Relaxed crystal structures

Rb2ThMo3O12 (C2/c), relaxed in r2SCANh:
{"group": "C2/c", "cell": {"a": 18.24, "b": 12.491, "c": 5.374, "beta": 104.78}, "sites": [["Rb", "8f", 0.1676, 0.1219, 0.4298], ["Th", "4e", 0, 0.3755, 0.25], ["Mo", "4e", 0, 0.8475, 0.25], ["Mo", "8f", 0.1517, 0.3956, 0.8936], ["O", "8f", 0.039, 0.2339, 0.535], ["O", "8f", 0.0714, 0.4603, 0.648], ["O", "8f", 0.0721, 0.0724, 0.9205], ["O", "8f", 0.1056, 0.3206, 0.0948], ["O", "8f", 0.2013, 0.3073, 0.7578], ["O", "8f", 0.2147, 0.4775, 0.1045]]}

Ba2SrMoO6 (P21/c), relaxed in r2SCANh:
{"group": "P2_1/c", "cell": {"a": 6.088, "b": 6.03, "c": 10.419, "beta": 125.02}, "sites": [["Ba", "4e", 0.2573, 0.0178, 0.7513], ["Sr", "2a", 0, 0, 0], ["Mo", "2d", 0.5, 0, 0.5], ["O", "4e", 0.2129, 0.011, 0.2815], ["O", "4e", 0.2992, 0.7035, 0.0363], ["O", "4e", 0.3414, 0.2431, 0.5388]]}
